Relaxed structures from a DFT study of the Σ11 (332)[1-10] symmetric tilt grain boundary in rock-salt ZrN

They can include metastable forms and reference structures, such as a clean host or a free molecule. Learned potentials proposed many of the starting structures, and made any amorphous part.

One form of the boundary (50 N and 50 Zr atoms), relaxed in r2SCAN:
100
Lattice="3.2427 0 0 0 15.2097 0 0 0 25.5546" pbc="T T T"
Zr 1.621 7.257 0.104
N 0 2.438 0.566
Zr 0 10.057 0.63
Zr 1.621 12.779 0.993
N 1.621 5.153 1.055
Zr 0 0.413 1.411
N 0 7.988 1.443
N 1.621 10.781 2.092
Zr 1.621 3.082 2.289
N 0 13.485 2.4
Zr 0 5.803 2.587
N 1.621 0.985 2.674
Zr 1.621 8.657 3.019
Zr 0 11.528 3.598
Zr 1.621 14.275 3.771
N 1.621 4.769 3.933
N 0 7.514 4.021
N 1.621 12.374 5.046
N 0 15.119 4.959
Zr 1.621 6.671 5.208
Zr 0 3.924 5.381
Zr 1.621 1.052 5.96
N 1.621 8.59 6.305
Zr 0 13.408 6.393
N 0 5.88 6.579
Zr 1.621 10.686 6.691
N 1.621 3.176 6.887
N 0 0.383 7.537
Zr 0 8.018 7.568
N 1.621 12.758 7.924
Zr 1.621 5.175 7.986
Zr 0 2.452 8.349
N 0 10.043 8.413
Zr 1.621 14.862 8.875
N 1.621 7.235 9.013
Zr 0 12.069 9.347
N 0 4.491 9.434
N 1.621 1.745 9.84
Zr 1.621 9.338 9.95
N 0 14.15 10.327
Zr 0 6.576 10.457
Zr 1.621 3.802 10.878
N 1.621 11.407 10.878
Zr 0 1.029 11.3
N 0 8.665 11.43
Zr 1.621 13.476 11.807
N 1.621 5.86 11.916
N 0 3.114 12.322
Zr 0 10.746 12.41
N 1.621 0.37 12.743
Zr 1.621 7.952 12.881
N 0 12.771 13.343
Zr 0 5.153 13.408
Zr 1.621 2.43 13.77
N 1.621 10.056 13.833
N 0 7.221 14.22
Zr 0 14.796 14.188
N 1.621 4.428 14.87
Zr 1.621 12.128 15.066
N 0 1.725 15.177
Zr 0 9.407 15.364
N 1.621 14.225 15.452
Zr 1.621 6.553 15.796
Zr 0 3.681 16.375
Zr 1.621 0.934 16.549
N 1.621 10.441 16.711
N 0 7.696 16.798
N 0 0.091 17.736
N 1.621 2.836 17.823
Zr 1.621 8.539 17.985
Zr 0 11.286 18.159
Zr 1.621 14.158 18.738
N 1.621 6.62 19.082
Zr 0 1.802 19.17
N 0 9.329 19.357
Zr 1.621 4.523 19.468
N 1.621 12.033 19.664
Zr 0 7.192 20.345
N 0 14.826 20.314
N 1.621 2.451 20.701
Zr 1.621 10.035 20.764
Zr 0 12.757 21.126
N 0 5.167 21.19
Zr 1.621 0.347 21.652
N 1.621 7.975 21.79
Zr 0 3.141 22.124
N 0 10.719 22.212
N 1.621 13.465 22.618
Zr 1.621 5.871 22.727
N 0 1.06 23.104
Zr 0 8.633 23.234
N 1.621 3.802 23.656
Zr 1.621 11.407 23.656
Zr 0 14.181 24.077
N 0 6.545 24.207
Zr 1.621 1.733 24.584
N 1.621 9.35 24.693
N 0 12.095 25.099
Zr 0 4.464 25.187
N 1.621 14.839 25.521

One form of the boundary (50 N and 50 Zr atoms), relaxed in r2SCAN:
100
Lattice="3.2427 0 0 0 15.2097 0 0 0 25.3036" pbc="T T T"
N 0.811 2.512 0.238
Zr 0.811 10.147 0.499
Zr 2.432 12.912 0.737
Zr 0.811 0.413 0.815
N 2.432 5.175 0.804
N 0.811 8.067 1.4
Zr 2.432 2.883 2.021
N 2.432 10.949 1.952
N 0.811 13.744 2.033
Zr 0.811 5.848 2.266
Zr 2.432 8.799 2.984
N 0.811 3.834 3.187
Zr 2.432 14.864 3.281
Zr 0.811 11.937 3.39
N 2.432 6.448 3.585
N 2.432 1.726 4.251
N 0.811 14.176 4.703
Zr 2.432 3.946 4.857
Zr 0.811 7.006 5.027
N 2.432 11.446 5
N 2.432 8.679 5.304
Zr 0.811 1.125 5.543
Zr 0.811 10.211 6.034
Zr 2.432 13.383 6.01
N 2.432 5.85 6.257
N 0.811 3.181 6.464
N 2.432 0.317 6.997
Zr 2.432 7.848 7.41
N 0.811 12.728 7.466
Zr 0.811 5.142 7.603
Zr 2.432 2.409 7.98
N 2.432 9.982 7.982
Zr 0.811 14.871 8.453
N 0.811 7.111 8.77
Zr 2.432 11.958 8.89
N 2.432 4.446 9.061
N 0.811 1.739 9.418
Zr 0.811 9.248 9.577
N 2.432 14.069 9.832
Zr 2.432 6.484 10.18
N 0.811 11.328 10.432
Zr 0.811 3.738 10.506
Zr 2.432 0.98 10.804
N 2.432 8.568 11.129
Zr 0.811 13.395 11.32
N 0.811 5.747 11.643
N 2.432 3.046 11.964
Zr 2.432 10.695 11.986
N 0.811 0.35 12.184
Zr 0.811 7.813 12.59
N 2.432 12.697 12.89
Zr 2.432 5.062 13.151
Zr 0.811 2.298 13.389
N 0.811 10.035 13.456
Zr 2.432 14.796 13.467
N 2.432 7.143 14.052
N 0.811 4.261 14.604
N 2.432 1.466 14.685
Zr 0.811 12.326 14.673
Zr 2.432 9.362 14.917
Zr 0.811 6.411 15.636
N 2.432 11.375 15.838
Zr 0.811 0.345 15.932
Zr 2.432 3.273 16.042
N 0.811 8.761 16.237
N 0.811 13.483 16.903
N 2.432 1.034 17.355
Zr 0.811 11.264 17.509
N 0.811 3.764 17.652
Zr 2.432 8.204 17.678
N 0.811 6.53 17.956
Zr 2.432 14.084 18.195
Zr 0.811 1.826 18.661
Zr 2.432 4.999 18.686
N 0.811 9.36 18.909
N 2.432 12.028 19.115
N 0.811 14.893 19.649
N 2.432 2.482 20.118
Zr 0.811 7.361 20.062
Zr 2.432 10.068 20.255
N 0.811 5.228 20.633
Zr 0.811 12.801 20.632
Zr 2.432 0.338 21.104
N 2.432 8.099 21.422
Zr 0.811 3.252 21.542
N 0.811 10.764 21.713
N 2.432 13.47 22.07
Zr 2.432 5.962 22.228
N 0.811 1.141 22.483
Zr 0.811 8.726 22.832
N 2.432 3.881 23.084
Zr 2.432 11.471 23.157
Zr 0.811 14.23 23.455
N 0.811 6.642 23.781
Zr 2.432 1.815 23.972
N 2.432 9.463 24.295
Zr 0.811 4.515 24.638
N 0.811 12.163 24.616
N 2.432 14.859 24.836
Zr 2.432 7.396 25.241

One form of the boundary (54 N and 54 Zr atoms), relaxed in r2SCAN:
108
Lattice="3.2427 0 0 0 15.2097 0 0 0 27.2657" pbc="T T T"
Zr 0.811 7.043 -0.002
N 2.432 2.204 0.433
Zr 2.432 9.802 0.358
Zr 0.811 12.572 0.88
N 0.811 5.016 1.041
Zr 2.432 0.123 1.387
N 2.432 7.72 1.465
N 0.811 10.471 1.835
Zr 0.811 2.916 1.888
N 2.432 13.286 2.375
Zr 2.432 5.611 2.565
N 0.811 0.753 2.828
Zr 0.811 8.418 2.898
Zr 2.432 11.241 3.296
N 2.432 3.633 3.49
Zr 0.811 13.896 3.941
N 0.811 6.337 4.007
Zr 2.432 1.575 4.125
N 2.432 9.164 4.214
N 0.811 11.895 4.591
Zr 0.811 4.297 5.318
N 0.811 2.114 5.539
Zr 2.432 7.081 5.534
N 2.432 14.554 5.523
Zr 0.811 9.914 5.607
Zr 2.432 1.391 6.912
N 2.432 8.974 6.913
N 0.811 6.159 6.999
Zr 0.811 13.714 7.04
N 2.432 3.359 7.776
Zr 2.432 10.975 8.035
N 0.811 0.514 8.2
Zr 0.811 8.217 8.223
Zr 2.432 5.364 8.434
N 2.432 13.073 8.65
Zr 0.811 2.686 9.209
N 0.811 10.178 9.344
N 2.432 7.453 9.641
Zr 2.432 15.056 9.614
N 0.811 4.768 10.024
Zr 0.811 12.34 10.178
N 2.432 1.944 10.642
Zr 2.432 9.566 10.752
Zr 0.811 6.762 11.111
N 0.811 14.417 11.142
Zr 2.432 4.047 11.565
N 2.432 11.629 11.706
Zr 0.811 1.285 12.096
N 0.811 8.841 12.172
N 2.432 6.117 12.568
Zr 2.432 13.692 12.61
N 0.811 3.348 13.049
Zr 0.811 10.922 13.195
N 2.432 0.569 13.548
Zr 2.432 8.166 13.631
Zr 0.811 5.407 13.991
N 0.811 13.006 14.066
Zr 2.432 2.637 14.513
N 2.432 10.194 14.674
Zr 0.811 15.087 15.02
N 0.811 7.489 15.098
N 2.432 4.739 15.468
Zr 2.432 12.294 15.521
N 0.811 1.923 16.008
Zr 0.811 9.598 16.198
Zr 2.432 6.792 16.53
N 2.432 14.456 16.461
Zr 0.811 3.969 16.929
N 0.811 11.577 17.123
Zr 2.432 1.313 17.574
N 2.432 8.872 17.64
N 0.811 6.046 17.846
Zr 0.811 13.634 17.758
N 2.432 3.315 18.224
Zr 2.432 10.913 18.95
N 0.811 0.656 19.156
Zr 2.432 5.295 19.24
Zr 0.811 8.128 19.167
N 2.432 13.096 19.172
N 0.811 6.236 20.546
Zr 0.811 13.818 20.545
N 2.432 9.051 20.631
Zr 2.432 1.496 20.673
N 0.811 11.851 21.409
Zr 0.811 4.234 21.668
N 2.432 14.695 21.833
Zr 2.432 6.993 21.856
Zr 0.811 9.846 22.067
N 0.811 2.137 22.283
Zr 2.432 12.524 22.842
N 2.432 5.032 22.977
Zr 0.811 0.153 23.247
N 0.811 7.756 23.273
N 2.432 10.442 23.657
Zr 2.432 2.87 23.811
N 0.811 13.266 24.275
Zr 0.811 5.643 24.385
Zr 2.432 8.447 24.744
N 2.432 0.793 24.774
Zr 0.811 11.162 25.197
N 0.811 3.581 25.339
Zr 2.432 13.925 25.728
N 2.432 6.369 25.805
Zr 0.811 1.518 26.243
N 0.811 9.092 26.201
N 2.432 11.861 26.682
Zr 2.432 4.288 26.828
N 0.811 14.641 27.181

One form of the boundary (100 N and 100 Zr atoms), relaxed in r2SCAN:
200
Lattice="6.4854 0 0 0 15.2097 0 0 0 25.5556" pbc="T T T"
Zr 1.621 1.759 0.419
Zr 4.864 1.761 0.385
N 1.621 9.364 0.458
N 4.864 9.372 0.456
N 0 12.108 0.872
N 3.243 12.108 0.872
Zr 0.004 4.473 0.953
Zr 3.239 4.473 0.953
N 1.621 14.844 1.293
N 4.864 14.867 1.305
Zr 1.621 7.279 1.423
Zr 4.864 7.279 1.419
N 3.25 2.454 1.908
N 6.478 2.454 1.908
Zr 0.006 10.072 1.953
Zr 3.237 10.072 1.953
Zr 1.621 12.807 2.325
Zr 4.864 12.796 2.325
N 1.621 5.189 2.368
N 4.864 5.184 2.355
Zr 3.272 0.378 2.688
Zr 6.456 0.378 2.688
N 3.247 8.016 2.754
N 6.482 8.016 2.754
N 1.621 10.804 3.417
N 4.864 10.795 3.412
Zr 4.864 3.11 3.538
Zr 1.621 3.15 3.647
N 3.247 13.494 3.745
N 6.482 13.494 3.745
Zr 3.245 5.856 3.873
Zr 6.483 5.856 3.873
N 4.864 1.015 3.994
Zr 1.621 8.681 4.345
Zr 4.864 8.674 4.35
Zr 3.25 11.55 4.912
Zr 6.478 11.55 4.912
Zr 4.864 14.324 5.1
N 4.864 4.756 5.235
N 1.621 4.984 5.183
Zr 1.621 14.257 5.152
N 3.246 7.522 5.337
N 6.482 7.522 5.337
N 1.621 2.504 5.698
N 1.621 12.391 6.335
N 0.01 15.134 6.274
N 3.233 15.134 6.274
N 4.864 12.386 6.367
Zr 4.864 6.64 6.516
Zr 1.621 6.677 6.535
Zr 0.061 3.803 6.594
Zr 3.182 3.803 6.594
Zr 1.621 1.082 7.308
Zr 4.864 1.009 7.378
N 1.621 8.588 7.616
N 4.864 8.566 7.618
Zr 3.25 13.403 7.725
Zr 6.478 13.403 7.725
N 0.004 5.841 7.876
N 3.239 5.841 7.876
Zr 1.621 10.683 8.026
Zr 4.864 10.676 8
N 4.864 3.152 8.195
N 1.621 3.177 8.321
N 3.251 0.341 8.883
N 6.477 0.341 8.883
Zr 3.247 8.017 8.888
Zr 6.481 8.017 8.888
Zr 4.864 5.13 9.277
Zr 1.621 5.173 9.323
N 1.621 12.739 9.254
N 4.864 12.743 9.256
Zr 3.254 2.429 9.699
Zr 6.474 2.429 9.699
N 0.002 10.034 9.729
N 3.241 10.034 9.729
Zr 1.621 14.84 10.188
Zr 4.864 14.834 10.221
N 1.621 7.222 10.315
N 4.864 7.202 10.312
N 0.001 4.47 10.746
N 3.242 4.47 10.746
Zr 3.245 12.042 10.677
Zr 6.483 12.042 10.677
N 1.621 1.72 11.177
N 4.864 1.714 11.186
Zr 1.621 9.303 11.259
Zr 4.864 9.316 11.263
N 0 14.124 11.667
N 3.243 14.124 11.667
Zr 3.246 6.549 11.761
Zr 6.482 6.549 11.761
Zr 1.621 3.784 12.194
Zr 4.864 3.791 12.193
N 1.621 11.382 12.194
N 4.864 11.393 12.203
Zr 3.25 1.006 12.646
Zr 6.478 1.006 12.646
N 0.001 8.644 12.746
N 3.242 8.644 12.746
N 1.621 5.837 13.234
N 4.864 5.846 13.236
Zr 1.621 13.449 13.163
Zr 4.864 13.451 13.196
N 0 3.102 13.65
N 3.243 3.102 13.65
Zr 3.247 10.737 13.731
Zr 6.482 10.737 13.731
N 1.621 0.343 14.083
N 4.864 0.365 14.071
Zr 1.621 7.931 14.197
Zr 4.864 7.931 14.201
Zr 3.249 5.137 14.731
Zr 6.48 5.137 14.731
N 0.007 12.756 14.686
N 3.236 12.756 14.686
Zr 1.621 2.413 15.103
Zr 4.864 2.403 15.103
N 1.621 10.025 15.133
N 4.864 10.021 15.146
N 0.004 7.194 15.532
N 3.239 7.194 15.532
Zr 0.03 14.831 15.466
Zr 3.213 14.831 15.466
N 1.621 4.415 16.19
N 4.864 4.405 16.195
Zr 1.621 12.1 16.316
Zr 4.864 12.06 16.425
N 0.004 1.716 16.523
N 3.239 1.716 16.523
Zr 0.002 9.354 16.65
Zr 3.241 9.354 16.65
N 1.621 14.194 16.772
Zr 1.621 6.536 17.128
Zr 4.864 6.529 17.122
Zr 0.007 3.66 17.69
Zr 3.235 3.66 17.69
Zr 1.621 0.885 17.878
Zr 4.864 0.952 17.93
N 4.864 10.226 17.961
N 1.621 10.454 18.013
N 0.003 7.688 18.115
N 3.239 7.688 18.115
N 4.864 12.705 18.476
N 3.253 0.076 19.052
N 6.476 0.076 19.052
N 1.621 2.824 19.145
N 4.864 2.818 19.113
Zr 4.864 8.533 19.313
Zr 1.621 8.569 19.294
Zr 3.303 11.406 19.372
Zr 6.425 11.406 19.372
Zr 4.864 14.128 20.086
Zr 1.621 14.201 20.156
N 1.621 6.644 20.396
N 4.864 6.622 20.393
Zr 0.007 1.807 20.503
Zr 3.235 1.807 20.503
N 3.247 9.369 20.654
N 6.482 9.369 20.654
Zr 1.621 4.534 20.777
Zr 4.864 4.527 20.804
N 1.621 12.058 20.973
N 4.864 12.033 21.099
Zr 0.005 7.193 21.665
Zr 3.238 7.193 21.665
N 0.009 14.869 21.661
N 3.234 14.869 21.661
N 1.621 2.467 22.034
N 4.864 2.47 22.032
Zr 4.864 10.037 22.101
Zr 1.621 10.08 22.055
N 3.244 5.175 22.507
N 6.484 5.175 22.507
Zr 0.011 12.781 22.476
Zr 3.231 12.781 22.476
Zr 1.621 0.376 22.998
Zr 4.864 0.369 22.965
N 1.621 8.007 23.09
N 4.864 7.988 23.093
Zr 0.002 3.167 23.455
Zr 3.241 3.167 23.455
N 3.244 10.74 23.524
N 6.485 10.74 23.524
Zr 1.621 5.893 24.041
Zr 4.864 5.907 24.037
N 1.621 13.496 23.963
N 4.864 13.489 23.955
N 0 1.086 24.445
N 3.242 1.086 24.445
Zr 0.003 8.66 24.539
Zr 3.239 8.66 24.539
N 1.621 3.816 24.981
N 4.864 3.828 24.971
Zr 1.621 11.418 24.971
Zr 4.864 11.426 24.972
Zr 0.007 14.203 25.424
Zr 3.236 14.203 25.424
N 3.244 6.566 25.523
N 6.484 6.566 25.523

One form of the boundary (50 N and 50 Zr atoms), relaxed in r2SCAN:
100
Lattice="3.2427 0 0 0 15.2097 0 0 0 25.3327" pbc="T T T"
Zr 2.432 11.896 0.018
N 0.811 7.061 0.455
Zr 0.811 14.668 0.463
Zr 2.432 2.237 0.944
N 2.432 9.872 1.032
Zr 0.811 5.002 1.403
N 0.811 12.568 1.492
N 2.432 0.132 1.911
Zr 2.432 7.783 1.918
N 0.811 2.961 2.432
Zr 0.811 10.477 2.564
N 2.432 5.615 2.858
Zr 2.432 13.275 2.937
Zr 0.811 0.901 3.357
N 0.811 8.494 3.506
Zr 2.432 3.557 3.991
N 2.432 11.207 4.018
Zr 0.811 6.439 4.163
N 0.811 14.015 4.257
N 2.432 1.56 4.661
Zr 2.432 9.156 5.249
N 0.811 4.218 5.563
N 2.432 6.984 5.591
Zr 0.811 11.919 5.565
Zr 2.432 14.758 5.65
N 0.811 13.809 6.948
Zr 0.811 6.235 6.962
N 2.432 10.971 7.026
Zr 2.432 3.356 7.078
N 0.811 8.145 7.913
Zr 0.811 0.61 8.066
Zr 2.432 13.033 8.238
N 2.432 5.356 8.259
Zr 0.811 10.172 8.474
N 0.811 2.699 8.686
Zr 2.432 7.496 9.303
N 2.432 15.003 9.358
Zr 0.811 4.674 9.678
N 0.811 12.271 9.664
N 2.432 9.576 10.079
Zr 2.432 1.974 10.225
N 0.811 6.743 10.742
Zr 0.811 14.385 10.764
Zr 2.432 11.57 11.127
N 2.432 4.038 11.217
Zr 0.811 8.86 11.627
N 0.811 1.268 11.713
Zr 2.432 6.088 12.221
N 2.432 13.643 12.167
N 0.811 10.923 12.61
Zr 0.811 3.314 12.684
Zr 2.432 0.541 13.129
N 2.432 8.149 13.121
Zr 0.811 12.972 13.61
N 0.811 5.338 13.699
Zr 2.432 10.207 14.069
N 2.432 2.642 14.159
Zr 0.811 7.427 14.584
N 0.811 15.077 14.577
N 2.432 12.248 15.098
Zr 2.432 4.732 15.231
N 0.811 9.594 15.525
Zr 0.811 1.934 15.603
Zr 2.432 14.309 16.024
N 2.432 6.715 16.172
N 0.811 4.003 16.684
Zr 0.811 11.653 16.658
Zr 2.432 8.771 16.829
N 2.432 1.195 16.924
N 0.811 13.65 17.327
Zr 0.811 6.054 17.915
Zr 2.432 3.291 18.231
N 2.432 10.991 18.229
Zr 0.811 0.452 18.316
N 0.811 8.226 18.257
N 2.432 1.401 19.614
Zr 2.432 8.975 19.628
N 0.811 4.239 19.692
Zr 0.811 11.854 19.745
N 2.432 7.065 20.579
Zr 2.432 14.6 20.732
Zr 0.811 2.177 20.904
N 0.811 9.853 20.925
Zr 2.432 5.038 21.14
N 2.432 12.511 21.352
N 0.811 0.207 22.024
Zr 0.811 7.714 21.969
N 2.432 2.939 22.33
Zr 2.432 10.536 22.345
N 0.811 5.634 22.745
Zr 0.811 13.236 22.891
Zr 2.432 0.825 23.431
N 2.432 8.466 23.409
Zr 0.811 3.64 23.793
N 0.811 11.172 23.883
Zr 2.432 6.35 24.294
N 2.432 13.941 24.379
N 0.811 1.566 24.833
Zr 0.811 9.122 24.887
N 2.432 4.286 25.277

The cleaved cell (50 N and 50 Zr atoms, net moment 2 μB), relaxed in r2SCAN:
100
Lattice="3.2427 0 0 0 15.2097 0 0 0 38.5546" pbc="T T F"
Zr 1.622 13.697 6.512
N 1.622 4.735 6.897
N 0.001 14.923 7.312
Zr 1.622 6.667 7.633
Zr 0.001 3.956 7.894
N 1.622 12.314 7.948
Zr 1.622 0.922 8.448
N 1.622 8.638 8.772
N 0.001 5.932 9.041
Zr 0.001 13.415 9.106
Zr 1.622 10.717 9.441
N 1.622 3.128 9.49
Zr 0.001 8.026 10.042
N 0.001 0.376 10.054
Zr 1.622 5.222 10.52
N 1.622 12.794 10.634
Zr 0.001 2.441 10.911
N 0.001 10.049 11.01
N 1.622 7.27 11.518
Zr 1.622 14.875 11.457
N 0.001 4.493 11.954
Zr 0.001 12.084 12.017
N 1.622 1.759 12.393
Zr 1.622 9.336 12.493
N 0.001 14.181 12.93
Zr 0.001 6.568 12.982
Zr 1.622 3.819 13.426
N 1.622 11.398 13.496
Zr 0.001 1.058 13.871
N 0.001 8.664 13.984
Zr 1.622 13.488 14.418
N 1.622 5.887 14.465
N 0.001 3.139 14.877
Zr 0.001 10.767 14.988
N 1.622 0.393 15.321
Zr 1.622 7.963 15.446
N 0.001 12.792 15.947
Zr 0.001 5.167 15.952
Zr 1.622 2.455 16.344
N 1.622 10.062 16.407
N 0.001 7.238 16.769
Zr 0.001 14.826 16.774
N 1.622 4.452 17.431
Zr 1.622 12.157 17.645
N 0.001 1.746 17.752
Zr 0.001 9.428 17.927
N 1.622 14.249 18.037
Zr 1.622 6.569 18.349
Zr 0.001 3.702 18.941
Zr 1.622 0.963 19.129
N 1.622 10.459 19.277
N 0.001 7.717 19.351
N 0.001 0.115 20.32
N 1.622 2.865 20.404
Zr 1.622 8.558 20.54
Zr 0.001 11.311 20.727
Zr 1.622 14.185 21.326
N 1.622 6.627 21.618
Zr 0.001 1.808 21.759
N 0.001 9.35 21.906
Zr 1.622 4.535 22.046
N 1.622 12.062 22.234
Zr 0.001 7.203 22.886
N 0.001 14.854 22.911
N 1.622 2.456 23.289
Zr 1.622 10.06 23.311
N 0.001 5.169 23.726
Zr 0.001 12.78 23.702
Zr 1.622 0.354 24.261
N 1.622 7.99 24.333
Zr 0.001 3.146 24.685
N 0.001 10.727 24.771
Zr 1.622 5.869 25.247
N 1.622 13.503 25.209
N 0.001 1.058 25.725
Zr 0.001 8.641 25.754
N 1.622 3.784 26.221
Zr 1.622 11.443 26.205
N 0.001 6.588 26.713
Zr 0.001 14.161 26.714
Zr 1.622 1.721 27.225
N 1.622 9.347 27.207
Zr 0.001 4.546 27.731
N 0.001 12.077 27.651
Zr 1.622 7.25 28.207
N 1.622 14.903 28.207
N 0.001 2.446 28.669
Zr 0.001 10.045 28.726
N 1.622 5.219 29.137
Zr 1.622 12.804 29.071
N 0.001 7.99 29.484
Zr 0.001 0.265 29.925
Zr 1.622 3.045 30.119
N 1.622 10.737 30.175
N 0.001 13.378 30.484
Zr 0.001 5.957 30.644
N 1.622 1.151 30.847
Zr 1.622 8.527 31.29
Zr 0.001 11.572 31.438
N 0.001 7.482 32.043

The cleaved cell (50 N and 50 Zr atoms, net moment 2 μB), relaxed in r2SCAN:
100
Lattice="3.2427 0 0 0 15.2097 0 0 0 38.5546" pbc="T T F"
N 0.001 15.087 6.512
Zr 0.001 3.968 7.117
Zr 1.622 0.922 7.265
N 1.622 8.756 7.707
Zr 0.001 13.562 7.91
N 0.001 5.773 8.07
N 1.622 3.132 8.38
Zr 1.622 10.65 8.435
Zr 0.001 7.87 8.629
N 0.001 0.386 9.071
N 1.622 12.824 9.418
Zr 1.622 5.199 9.483
Zr 0.001 2.44 9.828
N 0.001 10.051 9.886
N 1.622 7.298 10.348
Zr 1.622 14.855 10.348
Zr 0.001 12.151 10.823
N 0.001 4.472 10.904
N 1.622 1.743 11.348
Zr 1.622 9.326 11.33
Zr 0.001 6.556 11.84
N 0.001 14.193 11.841
Zr 1.622 3.838 12.35
N 1.622 11.389 12.333
Zr 0.001 1.036 12.801
N 0.001 8.663 12.829
N 1.622 5.898 13.346
Zr 1.622 13.474 13.307
N 0.001 3.123 13.783
Zr 0.001 10.751 13.87
N 1.622 0.385 14.222
Zr 1.622 7.959 14.293
N 0.001 12.773 14.828
Zr 0.001 5.175 14.853
Zr 1.622 2.455 15.243
N 1.622 10.061 15.265
N 0.001 7.249 15.644
Zr 0.001 14.808 15.669
N 1.622 4.458 16.32
Zr 1.622 12.14 16.509
N 0.001 1.745 16.648
Zr 0.001 9.413 16.795
N 1.622 14.232 16.936
Zr 1.622 6.58 17.228
Zr 0.001 3.706 17.828
Zr 1.622 0.953 18.015
N 0.001 7.72 18.235
N 1.622 10.47 18.15
N 0.001 0.112 19.204
N 1.622 2.854 19.278
Zr 1.622 8.568 19.426
Zr 0.001 11.307 19.614
Zr 1.622 14.173 20.206
N 1.622 6.644 20.517
Zr 0.001 1.823 20.628
N 0.001 9.351 20.803
Zr 1.622 4.552 20.909
N 1.622 12.057 21.124
Zr 0.001 7.221 21.78
N 0.001 14.843 21.785
N 1.622 2.457 22.148
Zr 1.622 10.06 22.21
N 0.001 5.187 22.608
Zr 0.001 12.772 22.602
Zr 1.622 0.358 23.109
N 1.622 7.998 23.233
Zr 0.001 3.162 23.567
N 0.001 10.744 23.678
Zr 1.622 5.883 24.137
N 1.622 13.492 24.09
N 0.001 1.059 24.571
Zr 0.001 8.663 24.684
N 1.622 3.793 25.059
Zr 1.622 11.424 25.129
N 0.001 6.576 25.625
Zr 0.001 14.173 25.573
Zr 1.622 1.731 26.061
N 1.622 9.364 26.162
Zr 0.001 4.479 26.538
N 0.001 12.097 26.6
N 1.622 14.875 27.037
Zr 1.622 7.27 27.098
N 0.001 2.444 27.545
Zr 0.001 10.046 27.644
N 1.622 5.189 27.921
Zr 1.622 12.827 28.035
Zr 0.001 0.421 28.513
N 0.001 7.981 28.501
Zr 1.622 3.112 29.114
N 1.622 10.733 29.065
Zr 0.001 5.81 29.449
N 0.001 13.537 29.513
N 1.622 1.033 29.782
Zr 1.622 8.527 30.106
N 1.622 4.709 30.607
Zr 0.001 11.56 30.66
Zr 1.622 14.272 30.922
N 0.001 7.318 31.243
N 1.622 12.34 31.657
Zr 1.622 6.092 32.043
